Relaxed structures from a DFT study of interstitial H in amorphous InGaZnO4 (cooled at 270 K/ps)

They can include metastable forms and reference structures, such as a clean host or a free molecule. Learned potentials proposed many of the starting structures, and made any amorphous part.

A periodic cell (24 Ga, 1 H, 24 In, 96 O and 24 Zn atoms, charge +1), relaxed in r2SCAN:
169
Lattice="12.9061 0 0 0 12.9061 0 0 0 12.9061" pbc="T T T"
O 6.897 5.532 0.014
O 2.108 12.309 0.002
Zn 2.816 3.033 0.117
O 2.516 7.232 0.278
Zn 5.546 3.069 0.377
Zn 6.389 7.376 0.399
O 4.23 1.577 0.526
O 6.27 12.136 0.662
Ga 10.628 10.455 0.771
O 11.261 12.149 0.849
O 10.054 4.252 0.859
O 7.344 2.769 1.133
O 12.096 6.151 1.054
In 1.209 5.967 1.221
Zn 10.444 2.351 1.315
O 8.881 10.468 1.354
In 8.019 4.726 1.51
O 11.562 9.067 1.483
Zn 0.803 2.222 1.628
O 1.544 10.022 1.625
In 3.239 8.578 1.693
O 1.817 4.039 1.771
O 5.043 7.474 1.76
O 3.997 12.191 2.117
O 9.546 0.909 2.267
In 1.904 12.085 2.337
Ga 4.194 1.234 2.387
Zn 7.7 1.3 2.43
Zn 10.977 5.288 2.362
O 8.197 7.526 2.408
O 12.031 1.882 2.475
Ga 11.196 0.064 2.627
O 2.233 1.285 2.633
Ga 8.254 9.332 2.631
Zn 5.911 11.807 2.579
O 4.374 3.067 2.91
O 1.508 7.468 2.939
In 0.097 9.072 2.989
O 6.556 10.037 3.041
O 12.774 11.916 2.966
O 6.598 5.207 3.172
Ga 5.165 6.403 3.203
O 5.925 0.771 3.251
Ga 2.866 4.045 3.338
O 9.206 4.974 3.321
O 12.267 4.878 3.74
O 3.745 8.857 3.802
Zn 5.963 3.477 3.889
O 3.61 5.703 3.903
Ga 7.906 6.511 3.924
O 11.657 7.693 3.966
O 9.406 9.839 4.047
O 7.724 2.49 4.075
Ga 5.519 9.118 4.255
O 6.133 7.369 4.543
O 2.168 12.246 4.491
O 1.809 3.307 4.609
O 10.699 12.385 4.577
Zn 1.972 1.373 4.712
In 12.589 3.078 4.709
Ga 9.058 3.601 4.667
Ga 12.348 6.27 4.896
In 2.606 7.431 4.86
Ga 10.257 8.433 4.878
O 0.481 9.794 4.977
In 0.069 11.985 5.045
O 7.636 12.357 5.026
Ga 9.222 11.4 5.131
O 10.572 2.806 5.249
O 9.039 7.123 5.208
Ga 6.809 1.191 5.261
O 12.881 1.139 5.573
O 5.641 2.831 5.685
O 5.349 10.261 5.701
O 1.062 6.377 5.814
Zn 10.754 1.025 5.906
In 3.647 12.042 5.866
O 8.309 4.662 5.996
O 5.438 0.118 6.21
H 5.755 6.016 6.2
O 11.312 6.102 6.417
Ga 6.693 11.419 6.449
O 10.984 9.094 6.456
O 2.674 1.11 6.597
O 8.427 10.558 6.633
Ga 9.493 5.896 6.707
Ga 12.731 9.726 6.706
O 7.807 1.768 6.796
Zn 4.391 1.931 6.762
O 0.253 3.606 6.839
O 3.291 7.837 6.949
Zn 6.877 3.659 6.995
O 5.83 5.632 7.092
O 12.702 11.519 7.094
Ga 1.26 5.095 7.166
O 2.857 10.801 7.225
O 10.072 12.903 7.391
In 4.519 9.533 7.645
O 2.978 4.774 7.676
O 8.845 7.253 7.8
In 1.137 1.77 7.891
Zn 11.93 7.144 7.944
Zn 7.047 6.816 8.047
In 9.513 9.306 7.953
Ga 8.626 0.853 8.139
O 5.92 11.008 8.122
Zn 11.711 3.849 8.197
O 0.346 8.793 8.218
O 10.006 4.8 8.397
In 4.175 6.401 8.354
O 12.072 1.879 8.602
O 4.433 2.326 8.634
O 0.123 5.632 8.606
O 5.595 8.009 8.66
Zn 2.161 8.455 8.655
In 11.758 12.612 8.681
O 7.043 3.655 8.959
Zn 2.306 11.415 8.962
O 7.258 0.19 9.245
Ga 3.405 3.713 9.192
Ga 8.851 3.688 9.296
O 10.887 8.042 9.266
O 10.851 10.762 9.302
O 1.202 12.894 9.308
O 9.404 1.962 9.396
O 1.774 3.009 9.582
O 3.268 9.814 9.562
O 8.383 9.506 9.687
In 5.954 1.723 9.827
Zn 9.525 6.745 9.841
O 2.623 6.948 9.819
Ga 6.081 11.721 9.788
O 4.551 4.976 10.013
O 7.543 6.455 9.973
In 12.29 9.428 10.21
Zn 11.042 2.028 10.496
In 0.733 6.251 10.466
In 6.803 8.368 10.538
Ga 9.576 10.477 10.656
O 4.909 12.885 10.69
O 11.703 0.187 10.845
O 11.729 3.838 10.926
In 6.618 4.838 10.93
O 5.98 10.345 10.994
O 8.8 4.117 11.116
Zn 0.695 3.389 11.185
Zn 4.174 9.249 11.167
O 0.745 10.732 11.213
In 0.8 0.131 11.421
O 0.072 7.9 11.44
O 6.435 2.755 11.509
O 10.289 6.41 11.611
O 5.074 7.549 11.586
O 8.805 11.796 11.608
In 3.599 6.057 11.788
O 1.531 5.039 11.911
O 10.706 9.662 11.923
Ga 10.401 4.626 11.954
Zn 8.213 2.424 12.204
O 10.006 1.871 12.345
Zn 10.256 12.896 12.28
O 1.132 2.033 12.527
O 7.571 8.645 12.497
Ga 1.786 10.445 12.684
In 7.373 10.682 12.729
In 4.357 12.429 12.747
O 4.179 4.323 12.781
In 11.365 7.698 12.784
O 3.585 10.016 12.83

A periodic cell (24 Ga, 1 H, 24 In, 96 O and 24 Zn atoms, charge +1), relaxed in HSE06:
169
Lattice="12.9061 0 0 0 12.9061 0 0 0 12.9061" pbc="T T T"
O 6.902 5.515 0.002
Zn 2.824 3.017 0.127
O 2.522 7.208 0.298
Zn 5.549 3.08 0.36
Zn 6.379 7.359 0.387
O 4.245 1.577 0.534
O 6.239 12.089 0.648
O 10.045 4.247 0.838
Ga 10.615 10.417 0.772
O 11.234 12.109 0.837
O 7.346 2.779 1.124
O 12.115 6.14 1.063
In 1.218 5.957 1.228
Zn 10.426 2.33 1.271
O 8.87 10.424 1.346
In 8.02 4.725 1.502
O 11.589 9.053 1.475
Zn 0.803 2.214 1.627
In 3.237 8.567 1.696
O 1.551 10.029 1.65
O 1.819 4.041 1.775
O 5.036 7.466 1.758
O 3.984 12.2 2.117
O 9.533 0.89 2.248
Ga 4.196 1.233 2.392
Zn 7.701 1.314 2.433
O 12.007 1.855 2.369
Zn 10.988 5.251 2.355
O 8.187 7.52 2.414
In 1.906 12.091 2.356
Ga 11.198 0.072 2.58
O 2.238 1.285 2.635
Ga 8.233 9.321 2.641
Zn 5.891 11.796 2.569
O 4.367 3.058 2.92
O 12.777 11.951 2.947
O 1.509 7.466 2.95
In 0.107 9.065 2.995
O 6.544 10.03 3.057
O 5.927 0.765 3.242
O 6.602 5.201 3.167
Ga 5.174 6.399 3.197
Ga 2.864 4.033 3.341
O 9.197 4.957 3.303
O 12.248 4.879 3.773
O 3.751 8.821 3.804
Zn 5.959 3.474 3.892
O 3.619 5.692 3.892
Ga 7.91 6.501 3.921
O 11.668 7.713 3.982
O 7.72 2.484 4.087
O 9.378 9.822 4.059
Ga 5.517 9.101 4.267
O 6.136 7.354 4.539
O 2.151 12.253 4.504
O 1.798 3.316 4.609
O 10.68 12.363 4.567
Zn 1.925 1.379 4.717
Ga 9.053 3.602 4.66
In 12.592 3.131 4.806
Ga 12.357 6.29 4.899
In 2.629 7.394 4.855
Ga 10.253 8.431 4.885
O 0.424 9.835 4.971
In 0.034 11.997 5.02
O 7.624 12.353 5.047
Ga 9.205 11.388 5.129
O 10.565 2.809 5.241
O 9.055 7.102 5.198
Ga 6.791 1.187 5.262
O 12.853 1.15 5.493
O 5.633 2.826 5.686
O 5.365 10.224 5.721
O 1.077 6.368 5.809
Zn 10.741 1.011 5.865
In 3.601 12.074 5.893
O 8.322 4.66 5.995
O 5.403 0.109 6.183
H 5.764 6.044 6.204
O 11.327 6.126 6.419
Ga 6.68 11.409 6.443
O 10.969 9.11 6.459
O 2.651 1.127 6.618
O 8.424 10.56 6.643
Ga 9.513 5.885 6.711
Ga 12.705 9.763 6.71
O 7.769 1.753 6.805
Zn 4.387 1.927 6.772
O 0.281 3.607 6.884
O 3.305 7.844 6.945
Zn 6.88 3.66 6.986
O 5.831 5.657 7.09
O 12.688 11.556 7.087
Ga 1.269 5.113 7.187
O 2.874 10.808 7.24
O 10.063 0.02 7.389
In 4.532 9.544 7.647
O 2.988 4.802 7.692
O 8.858 7.248 7.79
In 9.503 9.3 7.946
In 1.188 1.766 7.981
Zn 7.058 6.826 8.049
Zn 11.932 7.155 7.956
Ga 8.616 0.863 8.139
O 5.911 11.038 8.121
Zn 11.727 3.824 8.227
O 0.342 8.828 8.214
O 10.027 4.774 8.365
In 4.186 6.424 8.358
O 12.112 1.852 8.607
O 4.442 2.342 8.642
O 0.147 5.663 8.619
Zn 2.165 8.469 8.614
O 5.603 8.022 8.654
In 11.732 12.619 8.671
O 7.057 3.671 8.952
Zn 2.345 11.422 8.986
Ga 3.431 3.741 9.195
O 1.264 0 9.348
O 7.259 0.209 9.268
Ga 8.861 3.699 9.28
O 10.889 8.064 9.267
O 10.853 10.766 9.313
O 9.42 1.978 9.367
O 1.807 3.036 9.602
O 3.278 9.808 9.556
O 8.4 9.457 9.691
In 5.948 1.726 9.83
O 2.645 6.976 9.809
Ga 6.081 11.734 9.792
Zn 9.511 6.817 9.885
O 4.567 5 10.014
O 7.544 6.475 9.979
In 12.293 9.441 10.214
Zn 11.026 2.011 10.509
In 0.78 6.285 10.459
In 6.78 8.375 10.535
Ga 9.581 10.437 10.658
O 4.911 12.892 10.698
O 11.72 0.18 10.834
O 11.725 3.815 10.93
In 6.635 4.846 10.912
O 5.983 10.348 10.979
O 8.808 4.124 11.098
Zn 0.7 3.405 11.2
Zn 4.162 9.247 11.173
O 0.736 10.728 11.241
In 0.805 0.122 11.426
O 0.073 7.905 11.422
O 6.431 2.775 11.487
O 10.307 6.414 11.624
O 5.065 7.544 11.579
O 8.805 11.752 11.603
In 3.608 6.053 11.802
Ga 10.402 4.629 11.94
O 1.534 5.06 11.895
O 10.706 9.632 11.926
Zn 8.202 2.439 12.194
O 9.975 1.836 12.317
Zn 10.255 12.866 12.262
O 1.148 2.026 12.512
O 7.54 8.643 12.482
Ga 1.781 10.451 12.708
In 7.37 10.668 12.722
O 4.168 4.32 12.772
In 11.404 7.683 12.786
O 3.561 9.983 12.84
In 4.351 12.449 12.75
O 2.122 12.308 12.902

A periodic cell (24 Ga, 24 In, 96 O and 24 Zn atoms), relaxed in r2SCAN:
168
Lattice="12.9061 0 0 0 12.9061 0 0 0 12.9061" pbc="T T T"
Zn 2.797 3.077 0.155
O 2.517 7.236 0.189
Zn 5.555 3.096 0.359
Zn 6.412 7.385 0.385
O 4.229 1.613 0.572
Ga 10.65 10.409 0.742
O 6.287 12.162 0.654
O 10.06 4.221 0.83
O 11.321 12.09 0.861
O 12.114 6.091 1.016
O 7.353 2.791 1.108
In 1.241 5.963 1.186
Zn 10.45 2.317 1.297
O 8.905 10.47 1.322
In 8.014 4.752 1.502
O 11.58 9.023 1.456
O 1.554 10.048 1.608
Zn 0.801 2.21 1.657
O 5.03 7.414 1.723
In 3.246 8.54 1.653
O 1.797 4.031 1.808
O 9.516 0.836 2.175
O 4.009 12.211 2.165
Zn 10.993 5.261 2.344
O 8.214 7.5 2.33
Ga 4.174 1.259 2.427
Zn 7.699 1.32 2.385
O 12.02 1.749 2.413
In 1.912 12.028 2.425
Ga 11.162 0.002 2.609
Ga 8.246 9.305 2.554
Zn 5.954 11.849 2.589
O 2.198 1.238 2.671
O 1.519 7.472 2.828
O 6.561 10.041 2.947
In 0.118 9.076 2.968
O 4.311 3.05 3.069
O 12.707 11.717 3.088
O 5.933 0.819 3.241
O 6.573 5.213 3.189
Ga 5.122 6.422 3.242
O 9.197 4.994 3.287
Ga 2.831 4.122 3.402
O 3.745 8.905 3.735
O 12.206 4.841 3.787
Zn 5.96 3.489 3.939
O 3.542 5.785 3.907
Ga 7.857 6.564 3.891
O 11.667 7.677 3.913
O 7.745 2.506 4.032
O 9.413 9.783 3.979
Ga 5.512 9.167 4.186
O 6.177 7.46 4.437
O 2.094 12.198 4.549
O 1.769 3.348 4.645
Ga 9.051 3.65 4.633
O 10.608 12.451 4.584
Zn 1.999 1.41 4.723
O 7.565 12.236 4.823
In 12.559 3.099 4.872
Ga 12.365 6.276 4.883
In 2.466 7.669 4.89
Ga 10.276 8.4 4.853
O 0.849 9.291 5.034
Ga 9.17 11.33 5.018
O 10.534 2.741 5.142
In 12.846 12.161 5.11
Ga 6.865 1.154 5.196
O 9.047 7.098 5.163
O 0.153 1.216 5.678
O 5.339 10.27 5.664
O 5.805 2.785 5.761
O 1.079 6.341 5.788
Zn 10.104 1.053 5.894
In 3.645 12.068 5.865
O 8.388 4.61 6.062
O 5.486 0.116 6.172
O 11.325 6.173 6.413
O 11.055 9.176 6.356
Ga 6.694 11.416 6.392
O 2.764 1.135 6.581
O 8.171 1.405 6.572
Ga 12.887 9.634 6.623
O 8.441 10.585 6.591
Ga 9.515 5.92 6.704
Zn 4.483 1.923 6.782
O 0.225 3.648 6.919
Zn 6.698 4.007 7.003
O 3.278 7.878 6.97
O 12.783 11.425 7.022
O 5.839 5.702 7.146
Ga 1.291 5.111 7.162
O 2.904 10.831 7.25
O 10.166 12.813 7.493
In 4.545 9.54 7.635
O 2.987 4.753 7.691
O 8.877 7.322 7.747
In 1.154 1.786 7.837
Zn 7.058 6.896 7.901
In 9.6 9.355 7.912
Zn 11.982 7.142 7.959
O 5.93 11.045 8.087
Ga 8.677 0.727 8.211
O 0.394 8.776 8.224
In 4.261 6.377 8.275
Zn 11.796 3.895 8.429
O 10.038 4.854 8.445
O 4.432 2.31 8.65
O 0.175 5.65 8.641
O 12.134 1.883 8.68
O 5.633 8.076 8.669
Zn 2.218 8.429 8.665
In 11.867 12.596 8.676
O 7.079 3.542 8.898
Zn 2.331 11.395 8.991
Ga 3.418 3.713 9.206
Ga 8.876 3.662 9.232
O 10.911 8.053 9.241
O 7.256 0.194 9.267
O 10.926 10.756 9.301
O 1.197 12.867 9.278
O 9.435 1.944 9.366
O 1.795 2.978 9.581
O 8.422 9.557 9.632
O 3.289 9.816 9.588
In 5.963 1.739 9.836
Zn 9.561 6.711 9.772
O 2.72 6.925 9.81
Ga 6.063 11.722 9.77
O 7.588 6.464 9.909
O 4.58 4.931 10.059
In 12.336 9.416 10.198
Zn 11.052 1.972 10.495
In 0.845 6.267 10.486
In 6.862 8.373 10.491
Ga 9.621 10.478 10.635
O 4.914 12.894 10.699
O 11.739 0.151 10.875
O 11.733 3.825 10.856
In 6.676 4.856 10.869
O 6.013 10.352 10.975
O 8.818 4.089 11.067
Zn 0.701 3.368 11.165
Zn 4.223 9.239 11.169
O 0.784 10.732 11.207
In 0.835 0.14 11.42
O 0.095 7.888 11.432
O 6.442 2.785 11.504
O 10.3 6.39 11.576
O 5.138 7.554 11.576
O 8.856 11.794 11.601
In 3.685 6.048 11.787
Ga 10.408 4.608 11.921
O 1.567 4.991 11.911
O 10.732 9.635 11.899
Zn 8.227 2.438 12.191
O 10.015 1.851 12.318
Zn 10.3 12.876 12.314
O 1.139 2.039 12.537
O 7.594 8.665 12.472
Ga 1.831 10.465 12.675
In 7.386 10.706 12.7
In 11.382 7.656 12.76
O 3.62 10.011 12.833
In 4.367 12.466 12.774
O 4.174 4.362 12.9
O 6.936 5.541 12.874
O 2.15 12.325 12.901

A periodic cell (24 Ga, 24 In, 96 O and 24 Zn atoms), relaxed in HSE06:
168
Lattice="12.9061 0 0 0 12.9061 0 0 0 12.9061" pbc="T T T"
Zn 2.803 3.078 0.156
O 2.518 7.193 0.195
Zn 5.563 3.117 0.341
Zn 6.398 7.368 0.372
O 4.244 1.632 0.584
O 6.256 12.125 0.631
Ga 10.634 10.379 0.746
O 10.059 4.221 0.816
O 11.292 12.059 0.865
O 12.129 6.092 1.025
O 7.356 2.8 1.105
In 1.245 5.939 1.179
Zn 10.442 2.307 1.269
O 8.889 10.436 1.315
In 8.017 4.75 1.499
O 11.595 9.011 1.45
Zn 0.809 2.19 1.645
In 3.24 8.513 1.645
O 1.545 10.076 1.635
O 5.023 7.401 1.722
O 1.804 4.026 1.805
O 9.514 0.834 2.177
O 3.993 12.225 2.155
O 12.012 1.743 2.345
Zn 11 5.243 2.343
O 8.208 7.503 2.338
Ga 4.176 1.258 2.431
Zn 7.703 1.335 2.394
In 1.921 12.02 2.474
Ga 11.166 0.014 2.586
Ga 8.226 9.303 2.567
Zn 5.925 11.837 2.566
O 2.2 1.226 2.673
O 1.528 7.463 2.813
In 0.13 9.039 2.958
O 6.548 10.039 2.965
O 4.298 3.035 3.098
O 12.712 11.788 3.098
O 5.936 0.809 3.23
O 6.571 5.209 3.189
Ga 5.121 6.418 3.241
O 9.188 4.977 3.272
Ga 2.826 4.119 3.406
O 3.746 8.874 3.731
O 12.186 4.846 3.816
Zn 5.956 3.485 3.948
O 3.543 5.777 3.901
Ga 7.852 6.561 3.886
O 11.668 7.686 3.924
O 7.742 2.501 4.045
O 9.393 9.778 3.99
Ga 5.505 9.154 4.197
O 6.177 7.451 4.43
O 1.745 3.356 4.634
Ga 9.05 3.648 4.631
O 2.087 12.209 4.577
O 10.593 12.445 4.594
Zn 1.978 1.425 4.727
O 7.56 12.232 4.849
In 12.552 3.132 4.926
Ga 12.364 6.289 4.893
In 2.466 7.668 4.891
Ga 10.269 8.4 4.854
O 0.842 9.27 5.025
Ga 9.163 11.325 5.029
O 10.533 2.739 5.133
O 9.057 7.081 5.149
In 12.815 12.198 5.112
Ga 6.861 1.148 5.203
O 0.147 1.239 5.678
O 5.352 10.24 5.681
O 5.812 2.78 5.771
O 1.083 6.342 5.786
Zn 10.09 1.05 5.889
In 3.62 12.099 5.898
O 8.406 4.607 6.066
O 5.464 0.11 6.155
O 11.33 6.19 6.42
O 11.047 9.176 6.356
Ga 6.687 11.405 6.389
O 2.753 1.157 6.595
O 8.168 1.389 6.575
Ga 12.877 9.64 6.609
O 8.444 10.585 6.604
Ga 9.523 5.924 6.705
Zn 4.488 1.922 6.794
O 0.234 3.662 6.946
Zn 6.703 4.021 7
O 3.288 7.888 6.968
O 12.77 11.43 6.999
Ga 1.293 5.13 7.175
O 5.841 5.711 7.164
O 2.921 10.835 7.256
O 10.173 12.826 7.512
In 4.553 9.55 7.638
O 2.989 4.778 7.699
O 8.878 7.326 7.731
In 1.158 1.794 7.854
Zn 7.058 6.914 7.91
In 9.597 9.35 7.91
Zn 11.984 7.153 7.97
O 5.92 11.07 8.085
Ga 8.683 0.734 8.215
O 0.392 8.797 8.219
In 4.266 6.392 8.273
O 10.047 4.86 8.446
Zn 11.806 3.898 8.462
Zn 2.22 8.437 8.645
O 12.152 1.872 8.681
O 4.455 2.33 8.655
O 0.19 5.673 8.653
O 5.63 8.089 8.668
In 11.868 12.595 8.679
O 7.091 3.556 8.898
Zn 2.34 11.394 8.993
Ga 3.432 3.727 9.197
Ga 8.882 3.677 9.229
O 10.906 8.069 9.24
O 7.263 0.209 9.274
O 9.443 1.963 9.348
O 10.935 10.758 9.316
O 1.195 12.856 9.279
O 1.815 2.98 9.568
O 8.431 9.537 9.632
O 3.286 9.815 9.585
In 5.979 1.753 9.83
Zn 9.562 6.731 9.787
O 2.731 6.936 9.802
Ga 6.069 11.736 9.769
O 7.59 6.479 9.917
O 4.585 4.942 10.056
In 12.336 9.419 10.203
Zn 11.039 1.961 10.498
In 0.877 6.283 10.484
In 6.851 8.381 10.488
Ga 9.628 10.449 10.637
O 4.933 0.011 10.695
O 11.755 0.153 10.875
O 11.732 3.808 10.856
In 6.684 4.868 10.858
O 6.01 10.359 10.96
O 8.823 4.099 11.06
Zn 0.709 3.36 11.155
Zn 4.215 9.235 11.171
O 0.76 10.722 11.243
In 0.843 0.125 11.407
O 0.091 7.882 11.412
O 6.444 2.804 11.486
O 10.322 6.389 11.582
O 5.136 7.541 11.561
O 8.862 11.759 11.604
In 3.693 6.045 11.784
Ga 10.412 4.609 11.912
O 1.562 4.986 11.888
O 10.728 9.608 11.906
Zn 8.224 2.458 12.188
O 9.995 1.827 12.304
Zn 10.305 12.857 12.305
O 1.157 2.023 12.517
O 7.562 8.668 12.46
Ga 1.834 10.47 12.694
In 7.382 10.696 12.689
In 11.41 7.645 12.758
O 2.208 12.32 12.83
In 4.374 12.526 12.755
O 4.171 4.367 12.884
O 6.942 5.524 12.871
O 3.579 9.922 12.852

A periodic cell (24 Ga, 1 H, 24 In, 96 O and 24 Zn atoms, charge +1), relaxed in r2SCAN:
169
Lattice="12.9061 0 0 0 12.9061 0 0 0 12.9061" pbc="T T T"
O 6.936 5.537 0
Zn 2.799 3.058 0.14
O 2.527 7.218 0.246
Zn 5.543 3.033 0.354
Zn 6.438 7.379 0.432
O 4.21 1.571 0.543
Ga 10.626 10.404 0.739
O 6.268 12.134 0.66
O 10.064 4.189 0.849
O 11.311 12.082 0.86
O 12.099 6.086 1.014
O 7.337 2.742 1.117
In 1.219 5.972 1.232
Zn 10.447 2.28 1.305
O 8.89 10.475 1.345
In 8.013 4.693 1.503
O 11.552 9.017 1.453
Zn 0.791 2.193 1.632
O 1.559 10.015 1.571
In 3.244 8.558 1.674
O 1.793 4.022 1.786
O 5.051 7.467 1.76
O 3.99 12.184 2.137
O 9.515 0.82 2.211
Zn 10.981 5.25 2.339
Ga 4.168 1.225 2.401
Zn 7.691 1.272 2.413
O 12.026 1.717 2.417
O 8.173 7.538 2.376
In 1.901 12.024 2.356
O 2.19 1.226 2.647
Ga 8.25 9.34 2.616
Zn 5.905 11.806 2.578
Ga 11.163 12.875 2.619
O 1.491 7.502 2.872
O 4.321 3.041 2.962
In 0.093 9.13 2.961
O 6.562 10.045 3.039
O 12.742 11.625 3.044
O 6.571 5.21 3.167
Ga 5.111 6.404 3.224
O 5.918 0.77 3.253
O 9.191 4.975 3.292
Ga 2.845 4.09 3.365
O 12.249 4.881 3.749
O 3.743 8.904 3.77
Zn 5.945 3.474 3.875
O 3.539 5.753 3.89
Ga 7.871 6.529 3.893
O 11.663 7.72 3.93
O 7.721 2.491 4.046
O 9.411 9.839 4.026
Ga 5.514 9.121 4.241
O 6.126 7.375 4.536
O 2.124 12.208 4.512
O 1.794 3.307 4.622
Ga 9.047 3.611 4.639
O 10.693 12.397 4.559
Zn 1.962 1.377 4.699
In 12.598 3.141 4.821
Ga 12.357 6.304 4.872
In 2.429 7.701 4.899
Ga 10.258 8.428 4.858
O 7.639 12.349 5.01
O 0.815 9.389 5.057
Ga 9.221 11.388 5.115
In 0.044 12.029 5.072
Ga 6.808 1.186 5.235
O 10.565 2.799 5.188
O 9.044 7.109 5.166
O 12.869 1.156 5.588
O 5.659 2.828 5.681
O 5.352 10.256 5.698
O 1.065 6.361 5.8
Zn 10.715 1.047 5.891
In 3.639 12.04 5.868
O 8.341 4.643 6.008
O 5.435 0.116 6.188
H 5.755 6.01 6.19
O 11.325 6.129 6.402
O 11.039 9.133 6.395
Ga 6.698 11.414 6.433
O 2.677 1.114 6.576
O 8.443 10.553 6.62
Zn 4.399 1.929 6.748
Ga 9.511 5.904 6.681
Ga 12.844 9.632 6.665
O 7.833 1.742 6.765
O 0.259 3.616 6.897
Zn 6.895 3.648 6.986
O 3.28 7.871 6.984
O 12.737 11.436 7.032
O 5.846 5.633 7.083
Ga 1.284 5.111 7.16
O 2.879 10.814 7.253
O 10.106 12.891 7.373
O 2.993 4.776 7.689
In 4.542 9.537 7.655
O 8.861 7.27 7.755
In 1.165 1.773 7.904
In 9.563 9.308 7.924
Zn 7.068 6.828 8.023
Zn 11.959 7.122 7.95
Ga 8.646 0.837 8.12
O 5.938 11.018 8.111
O 0.374 8.766 8.244
In 4.195 6.404 8.343
Zn 11.771 3.874 8.356
O 10.03 4.837 8.431
O 12.101 1.855 8.619
O 4.441 2.318 8.621
O 0.158 5.63 8.63
O 5.62 8.005 8.659
Zn 2.193 8.461 8.692
In 11.8 12.589 8.656
O 7.064 3.636 8.944
Zn 2.335 11.402 9.002
O 7.286 0.187 9.242
Ga 3.428 3.711 9.197
O 10.898 8.036 9.242
Ga 8.871 3.684 9.282
O 10.876 10.757 9.278
O 1.198 12.873 9.286
O 9.434 1.962 9.352
O 1.802 2.991 9.592
O 8.401 9.515 9.648
O 3.31 9.816 9.585
In 5.97 1.718 9.808
Zn 9.569 6.688 9.79
O 2.673 6.947 9.841
Ga 6.108 11.716 9.782
O 7.58 6.438 9.943
O 4.579 4.967 10.015
In 12.302 9.417 10.2
Zn 11.037 1.972 10.495
In 0.792 6.258 10.487
In 6.856 8.351 10.534
Ga 9.588 10.475 10.63
O 4.931 12.877 10.684
O 11.715 0.143 10.846
O 11.73 3.804 10.869
In 6.649 4.835 10.923
O 6.022 10.336 10.982
O 8.813 4.081 11.11
Zn 0.7 3.378 11.181
Zn 4.231 9.233 11.174
O 0.784 10.722 11.168
In 0.811 0.131 11.414
O 0.084 7.896 11.438
O 6.439 2.748 11.495
O 10.313 6.368 11.579
O 5.127 7.538 11.59
O 8.833 11.785 11.607
In 3.65 6.048 11.799
Ga 10.416 4.588 11.946
O 1.558 5.007 11.911
O 10.714 9.64 11.889
Zn 8.216 2.397 12.195
O 10.007 1.829 12.325
Zn 10.29 12.858 12.304
O 1.13 2.026 12.527
O 7.604 8.648 12.494
Ga 1.82 10.441 12.643
In 7.382 10.688 12.719
In 4.358 12.428 12.744
O 4.192 4.319 12.814
In 11.371 7.655 12.763
O 3.62 10.027 12.814
O 2.117 12.305 12.895
